Relaxed surfaces of Fe2GeO4 (Fd-3m)

Miller indices refer to the conventional cell with roughly a = 8.4 Å. A slab's termination, or an adsorbate's site, needn't be the most stable one. Unless it was free, the lattice is the bulk crystal's, which may come from another functional.

A (100) slab (16 Fe, 8 Ge and 32 O atoms), relaxed in r2SCAN+U:
56
Lattice="0.0124 8.4116 0 -8.4257 0 0 0 0 22.6087" pbc="T T F"
Ge -5.268 1.053 6.983
O -4.285 0.071 8.125
O -6.258 2.035 8.121
O -8.394 0 8.216
Fe -2.107 0.09 8.203
Fe -0.007 2.02 8.205
O -2.15 2.113 8.212
Fe -6.236 4.219 8.215
O -4.21 4.169 8.207
Fe -4.294 6.3 8.216
O -6.322 6.354 8.208
O -8.229 4.006 8.43
O -2.301 6.513 8.432
Ge -3.127 3.197 9.189
Ge -7.406 7.323 9.188
Fe -4.242 0.031 10.242
Fe -6.301 2.077 10.239
O -2.083 4.237 10.215
O -0.029 6.278 10.204
O -2.127 0.037 10.34
O -8.417 2.075 10.347
O -4.152 2.178 10.32
Fe -8.379 4.162 10.266
O -6.284 4.198 10.348
Fe -2.15 6.361 10.27
O -6.387 8.34 10.33
O -4.247 6.327 10.353
Ge -1.061 1.053 11.306
Ge -5.266 5.261 11.314
O -2.076 2.123 12.269
O -8.351 4.149 12.291
O -4.209 4.236 12.281
O -6.327 6.28 12.285
O -2.178 6.381 12.294
Fe -6.365 8.366 12.35
O -0.041 8.387 12.266
O -4.245 0.033 12.408
O -6.297 2.074 12.405
Fe -4.169 2.147 12.353
Fe -2.088 4.237 12.378
Fe -0.022 6.283 12.377
Ge -7.337 3.118 13.43
Ge -3.192 7.402 13.433
O -4.014 2.302 14.201
O -6.517 8.22 14.183
Fe -0.094 0.003 14.407
Fe -2.024 2.102 14.408
O -0.003 2.145 14.402
O -6.36 4.197 14.411
Fe -4.223 4.292 14.414
Fe -6.303 6.226 14.418
O -4.173 6.32 14.411
O -2.104 8.373 14.412
O -2.041 4.286 14.487
O -0.051 6.238 14.507
Ge -1.042 5.25 15.636

A (100) slab with CO added as an adsorbate (1 C, 16 Fe, 8 Ge and 33 O atoms), relaxed in r2SCAN+U with the first 15 atoms held:
58
Lattice="0.0124 8.4116 0 -8.4257 0 0 0 0 22.6087" pbc="T T F"
Ge -5.271 1.053 5.698
O -4.305 0.091 6.861
Fe -2.124 0.106 6.908
Fe -8.42 2.002 6.908
O -6.238 2.018 6.857
Fe -6.215 4.197 6.909
Fe -4.316 6.323 6.91
O -2.141 2.123 6.969
O -4.198 4.179 6.971
O -6.334 6.341 6.969
O -8.391 8.398 6.969
O -8.176 3.961 7.069
O -2.355 6.558 7.07
Ge -3.127 3.191 7.936
Ge -7.404 7.328 7.935
Fe -4.25 0.034 8.937
Fe -6.293 2.077 8.933
Fe -8.386 4.168 8.92
Fe -2.147 6.352 8.921
O -2.049 4.267 8.976
O -0.058 6.254 8.973
O -0.023 2.112 9.09
O -4.136 2.191 9.067
O -6.323 4.223 9.098
O -4.204 6.29 9.098
O -6.396 8.335 9.062
O -2.086 8.41 9.09
Ge -1.061 1.055 10.052
Ge -5.259 5.253 10.066
O -0.002 0.021 11.016
O -2.12 2.09 11.015
O -8.352 4.128 11.04
O -6.302 6.319 11.013
O -2.184 6.396 11.046
O -4.28 0.065 11.133
O -6.269 2.05 11.135
O -4.236 4.205 11.052
Fe -4.185 2.162 11.2
Fe -2.088 4.241 11.172
Fe -0.03 6.282 11.165
Fe -6.354 8.376 11.188
Ge -7.351 3.123 12.171
Ge -3.196 7.397 12.173
O -6.563 8.166 13.041
O -8.413 2.13 13.143
O -3.964 2.338 13.054
O -6.37 4.188 13.146
O -4.183 6.327 13.135
O -2.118 8.379 13.141
Fe -2.001 2.109 13.188
O -2.013 4.291 13.231
Fe -6.324 6.204 13.181
O -0.082 6.225 13.24
Fe -0.098 8.398 13.195
Fe -4.204 4.295 13.329
Ge -1.053 5.26 14.388
C -4.445 4.09 15.549
O -4.679 3.761 16.599

A (100) slab with CO added as an adsorbate (1 C, 16 Fe, 8 Ge and 33 O atoms), relaxed in r2SCAN+U with the first 15 atoms held:
58
Lattice="0.0124 8.4116 0 -8.4257 0 0 0 0 22.6087" pbc="T T F"
Ge -5.271 1.053 5.698
O -4.305 0.091 6.861
Fe -2.124 0.106 6.908
Fe -8.42 2.002 6.908
O -6.238 2.018 6.857
Fe -6.215 4.197 6.909
Fe -4.316 6.323 6.91
O -2.141 2.123 6.969
O -4.198 4.179 6.971
O -6.334 6.341 6.969
O -8.391 8.398 6.969
O -8.176 3.961 7.069
O -2.355 6.558 7.07
Ge -3.127 3.191 7.936
Ge -7.404 7.328 7.935
Fe -4.25 0.033 8.938
Fe -6.292 2.076 8.932
Fe -8.384 4.168 8.92
Fe -2.146 6.352 8.92
O -2.049 4.267 8.975
O -0.058 6.253 8.973
O -0.022 2.112 9.091
O -4.136 2.191 9.067
O -6.322 4.224 9.098
O -4.204 6.29 9.098
O -6.396 8.334 9.062
O -2.084 8.408 9.09
Ge -1.061 1.055 10.052
Ge -5.26 5.254 10.066
O -0.001 0.02 11.015
O -2.12 2.088 11.016
O -8.351 4.127 11.041
O -4.235 4.204 11.049
O -6.302 6.318 11.015
O -2.184 6.395 11.045
O -4.279 0.064 11.134
O -6.266 2.049 11.135
Fe -4.183 2.159 11.199
Fe -2.089 4.24 11.169
Fe -0.03 6.282 11.168
Fe -6.353 8.375 11.188
Ge -7.349 3.121 12.17
Ge -3.193 7.396 12.175
O -6.564 8.165 13.041
O -8.411 2.128 13.141
O -3.963 2.339 13.052
O -6.37 4.188 13.144
O -4.183 6.327 13.137
O -2.117 8.377 13.144
Fe -2.001 2.107 13.189
O -2.007 4.289 13.228
Fe -6.323 6.205 13.184
O -0.078 6.224 13.247
Fe -0.099 8.396 13.196
Fe -4.202 4.299 13.321
Ge -1.041 5.241 14.391
C -4.47 4.041 15.537
O -4.757 3.652 16.553

A (100) slab with H2O added as an adsorbate (16 Fe, 8 Ge, 2 H and 33 O atoms), relaxed in r2SCAN+U with the first 15 atoms held:
59
Lattice="0.0124 8.4116 0 -8.4257 0 0 0 0 22.6087" pbc="T T F"
Ge -5.271 1.053 5.698
O -4.305 0.091 6.861
Fe -2.124 0.106 6.908
Fe -8.42 2.002 6.908
O -6.238 2.018 6.857
Fe -6.215 4.197 6.909
Fe -4.316 6.323 6.91
O -2.141 2.123 6.969
O -4.198 4.179 6.971
O -6.334 6.341 6.969
O -8.391 8.398 6.969
O -8.176 3.961 7.069
O -2.355 6.558 7.07
Ge -3.127 3.191 7.936
Ge -7.404 7.328 7.935
Fe -4.249 0.027 8.932
Fe -6.298 2.072 8.928
Fe -8.387 4.177 8.919
Fe -2.14 6.345 8.918
O -2.044 4.268 8.958
O -0.056 6.258 8.987
O -0.026 2.119 9.09
O -4.135 2.185 9.063
O -6.323 4.224 9.103
O -4.2 6.291 9.1
O -6.393 8.333 9.056
O -2.083 8.405 9.106
Ge -1.059 1.063 10.056
Ge -5.261 5.259 10.067
O -8.42 0.042 11.021
O -2.118 2.119 11.013
O -8.361 4.134 11.044
O -4.204 4.201 11.017
O -6.291 6.32 11.028
O -4.266 0.058 11.126
O -6.262 2.045 11.12
O -2.187 6.345 11.058
Fe -4.188 2.154 11.171
Fe -2.053 4.248 11.177
Fe -0.02 6.297 11.226
Fe -6.339 8.357 11.191
Ge -7.329 3.13 12.151
Ge -3.2 7.374 12.167
O -3.968 2.383 13.034
O -6.514 8.195 13.041
O -0.022 2.179 13.111
O -6.315 4.2 13.056
O -4.181 6.295 13.122
O -2.12 8.375 13.093
Fe -0.073 0.037 13.191
Fe -2.061 2.011 13.191
Fe -4.219 4.315 13.21
Fe -6.392 6.207 13.269
O -0.083 6.354 13.274
O -1.846 4.295 13.422
H -0.983 3.864 13.594
Ge -1.173 5.843 14.678
O -8.261 4.756 15.325
H 0.004 4.484 16.234

A (100) slab with H2O added as an adsorbate (16 Fe, 8 Ge, 2 H and 33 O atoms), relaxed in r2SCAN+U with the first 15 atoms held:
59
Lattice="0.0124 8.4116 0 -8.4257 0 0 0 0 22.6087" pbc="T T F"
Ge -5.271 1.053 5.698
O -4.305 0.091 6.861
Fe -2.124 0.106 6.908
Fe -8.42 2.002 6.908
O -6.238 2.018 6.857
Fe -6.215 4.197 6.909
Fe -4.316 6.323 6.91
O -2.141 2.123 6.969
O -4.198 4.179 6.971
O -6.334 6.341 6.969
O -8.391 8.398 6.969
O -8.176 3.961 7.069
O -2.355 6.558 7.07
Ge -3.127 3.191 7.936
Ge -7.404 7.328 7.935
Fe -4.248 0.034 8.935
Fe -6.293 2.076 8.934
Fe -8.385 4.165 8.92
Fe -2.143 6.353 8.92
O -2.047 4.266 8.973
O -0.057 6.252 8.973
O -2.096 0 9.101
O -0.029 2.112 9.097
O -4.13 2.186 9.067
O -6.325 4.225 9.091
O -4.202 6.295 9.093
O -6.394 8.332 9.061
Ge -1.065 1.062 10.071
Ge -5.263 5.257 10.051
O -0.002 0.011 11.015
O -8.346 4.124 11.042
O -4.226 4.201 11.016
O -6.294 6.318 11.015
O -2.185 6.381 11.047
O -4.274 0.052 11.137
O -6.263 2.043 11.119
O -2.115 2.079 11.066
Fe -4.173 2.138 11.205
Fe -2.073 4.223 11.162
Fe -0.024 6.274 11.166
Fe -6.354 8.375 11.187
Ge -7.341 3.111 12.172
Ge -3.193 7.382 12.169
O -6.557 8.163 13.042
O -8.394 2.12 13.134
O -4.081 2.359 13.057
O -6.359 4.197 13.131
Fe -0.106 -0.001 13.182
O -2.028 4.236 13.238
Fe -4.22 4.32 13.189
Fe -6.341 6.203 13.195
O -0.096 6.212 13.238
O -4.182 6.334 13.158
O -2.124 8.354 13.158
Fe -2.053 2.07 13.345
Ge -1.042 5.205 14.385
H -3.809 1.703 14.806
O -2.979 1.599 15.323
H -2.89 0.642 15.411

A (100) slab with H2O added as an adsorbate (16 Fe, 8 Ge, 2 H and 33 O atoms), relaxed in r2SCAN+U with the first 15 atoms held:
59
Lattice="0.0124 8.4116 0 -8.4257 0 0 0 0 22.6087" pbc="T T F"
Ge -5.271 1.053 5.698
O -4.305 0.091 6.861
Fe -2.124 0.106 6.908
Fe -8.42 2.002 6.908
O -6.238 2.018 6.857
Fe -6.215 4.197 6.909
Fe -4.316 6.323 6.91
O -2.141 2.123 6.969
O -4.198 4.179 6.971
O -6.334 6.341 6.969
O -8.391 8.398 6.969
O -8.176 3.961 7.069
O -2.355 6.558 7.07
Ge -3.127 3.191 7.936
Ge -7.404 7.328 7.935
Fe -4.25 0.031 8.936
Fe -6.293 2.076 8.932
Fe -8.387 4.168 8.92
Fe -2.147 6.351 8.921
O -2.049 4.267 8.976
O -0.058 6.253 8.974
O -0.022 2.112 9.09
O -4.136 2.189 9.065
O -6.324 4.224 9.098
O -4.204 6.289 9.097
O -6.396 8.333 9.063
O -2.084 8.408 9.092
Ge -1.06 1.056 10.053
Ge -5.259 5.253 10.066
O 0.001 0.024 11.016
O -2.118 2.092 11.016
O -8.352 4.127 11.043
O -4.235 4.201 11.047
O -6.3 6.317 11.019
O -2.186 6.395 11.046
O -4.28 0.063 11.129
O -6.267 2.05 11.135
Fe -4.181 2.156 11.192
Fe -2.088 4.244 11.181
Fe -0.029 6.285 11.168
Fe -6.353 8.375 11.189
Ge -7.35 3.123 12.17
Ge -3.192 7.401 12.174
O -3.967 2.309 13.046
O -6.562 8.17 13.044
O -8.406 2.133 13.149
O -4.183 6.343 13.144
O -2.113 8.384 13.138
Fe -1.998 2.113 13.19
O -6.375 4.183 13.159
Fe -6.32 6.206 13.19
O -0.079 6.221 13.241
Fe -0.099 8.394 13.199
Fe -4.198 4.325 13.308
O -2.017 4.29 13.25
Ge -1.025 5.235 14.404
H -4.586 2.586 14.802
O -4.627 3.4 15.348
H -5.572 3.538 15.476

A (100) slab with H2O added as an adsorbate (16 Fe, 8 Ge, 2 H and 33 O atoms), relaxed in r2SCAN+U with the first 15 atoms held:
59
Lattice="0.0124 8.4116 0 -8.4257 0 0 0 0 22.6087" pbc="T T F"
Ge -5.271 1.053 5.698
O -4.305 0.091 6.861
Fe -2.124 0.106 6.908
Fe -8.42 2.002 6.908
O -6.238 2.018 6.857
Fe -6.215 4.197 6.909
Fe -4.316 6.323 6.91
O -2.141 2.123 6.969
O -4.198 4.179 6.971
O -6.334 6.341 6.969
O -8.391 8.398 6.969
O -8.176 3.961 7.069
O -2.355 6.558 7.07
Ge -3.127 3.191 7.936
Ge -7.404 7.328 7.935
Fe -4.25 0.033 8.934
Fe -6.295 2.075 8.935
Fe -8.387 4.166 8.92
Fe -2.144 6.352 8.92
O -2.048 4.265 8.976
O -0.058 6.252 8.973
O -0.028 2.112 9.096
O -4.133 2.186 9.064
O -6.327 4.225 9.092
O -4.204 6.295 9.093
O -6.396 8.332 9.063
O -2.084 8.41 9.098
Ge -1.066 1.06 10.066
Ge -5.265 5.259 10.052
O -0.002 0.018 11.018
O -2.12 2.084 11.046
O -8.343 4.127 11.045
O -4.23 4.202 11.016
O -6.296 6.319 11.018
O -2.186 6.385 11.041
O -4.277 0.058 11.135
O -6.263 2.046 11.129
Fe -4.168 2.143 11.192
Fe -2.073 4.225 11.178
Fe -0.027 6.279 11.17
Fe -6.355 8.375 11.189
Ge -7.337 3.121 12.174
Ge -3.19 7.388 12.165
O -4.015 2.354 13.046
O -6.563 8.17 13.044
O -8.4 2.136 13.143
O -6.35 4.195 13.137
O -4.185 6.338 13.148
Fe -0.114 0 13.19
Fe -4.208 4.324 13.187
O -2.031 4.305 13.245
Fe -6.337 6.209 13.2
O -0.084 6.227 13.242
O -2.127 8.36 13.154
Fe -1.997 2.122 13.306
Ge -1.084 5.291 14.402
H -3.722 1.77 14.83
H -2.779 0.721 15.399
O -2.898 1.677 15.351

A (100) slab (16 Fe, 8 Ge and 32 O atoms), relaxed in r2SCAN+U with the first 15 atoms held:
56
Lattice="0.0124 8.4116 0 -8.4257 0 0 0 0 22.6087" pbc="T T F"
Ge -5.271 1.053 5.698
O -4.305 0.091 6.861
Fe -2.124 0.106 6.908
Fe -8.42 2.002 6.908
O -6.238 2.018 6.857
Fe -6.215 4.197 6.909
Fe -4.316 6.323 6.91
O -2.141 2.123 6.969
O -4.198 4.179 6.971
O -6.334 6.341 6.969
O -8.391 8.398 6.969
O -8.176 3.961 7.069
O -2.355 6.558 7.07
Ge -3.127 3.191 7.936
Ge -7.404 7.328 7.935
Fe -4.25 0.033 8.936
Fe -6.293 2.076 8.934
Fe -8.386 4.168 8.92
Fe -2.146 6.352 8.921
O -2.048 4.266 8.975
O -0.057 6.253 8.975
O -0.022 2.112 9.092
O -4.135 2.187 9.064
O -6.327 4.226 9.093
O -4.204 6.294 9.094
O -6.396 8.333 9.063
O -2.082 8.408 9.092
Ge -1.059 1.054 10.054
Ge -5.265 5.259 10.056
O 0 0.02 11.018
O -2.117 2.089 11.017
O -8.345 4.127 11.048
O -4.233 4.202 11.021
O -6.299 6.318 11.019
O -2.186 6.392 11.048
O -4.278 0.059 11.136
O -6.265 2.048 11.136
Fe -4.177 2.146 11.192
Fe -2.077 4.238 11.175
Fe -0.028 6.281 11.174
Fe -6.354 8.374 11.191
Ge -7.34 3.122 12.179
Ge -3.19 7.397 12.179
O -3.966 2.354 13.041
O -6.566 8.166 13.042
O -8.414 2.135 13.142
O -6.351 4.19 13.146
O -4.181 6.33 13.145
O -2.118 8.384 13.143
Fe -2.006 2.117 13.202
Fe -4.203 4.313 13.204
O -2.022 4.296 13.249
Fe -6.328 6.207 13.204
O -0.083 6.222 13.249
Fe -0.1 8.402 13.202
Ge -1.039 5.246 14.408
